Relaxed crystal structures

ZnV2O6 (C2/m), relaxed in PBE:
{"group": "C2/m", "cell": {"a": 9.887, "b": 3.567, "c": 6.95, "beta": 99.03}, "sites": [["Zn", "2a", 0, 0, 0], ["V", "4i", 0.7553, 0, 0.3124], ["O", "4i", 0.9008, 0, 0.2224], ["O", "4i", 0.6231, 0, 0.1289], ["O", "4i", 0.2435, 0, 0.3939]]}

Zn2V2O7 (C2/m), relaxed in PBE:
{"group": "C2/m", "cell": {"a": 7.132, "b": 8.434, "c": 5.087, "beta": 109.72}, "sites": [["Zn", "4h", 0, 0.3164, 0.5], ["V", "4i", 0.2165, 0, 0.9055], ["O", "2a", 0, 0, 0], ["O", "4i", 0.4151, 0, 0.2232], ["O", "8j", 0.2098, 0.1648, 0.7124]]}

ZnV2O6 (I4/mmm), relaxed in PBE:
{"group": "I4/mmm", "cell": {"a": 10.062, "c": 9.885}, "sites": [["Zn", "4d", 0, 0.5, 0.25], ["V", "8i", 0.247, 0, 0], ["O", "8h", 0.143, 0.143, 0], ["O", "16n", 0, 0.3418, 0.1378]]}

SbAsO3 (P21/c), relaxed in PBE:
{"group": "P2_1/n", "cell": {"a": 5.905, "b": 15.025, "c": 4.714, "beta": 92.78}, "sites": [["Sb", "4e", 0.2622, 0.1114, 0.0666], ["As", "4e", 0.3735, 0.3409, 0.0288], ["O", "4e", 0.4344, 0.2244, 0.0853], ["O", "4e", 0.6508, 0.3831, 0.1561], ["O", "4e", 0.9504, 0.1487, 0.1636]]}
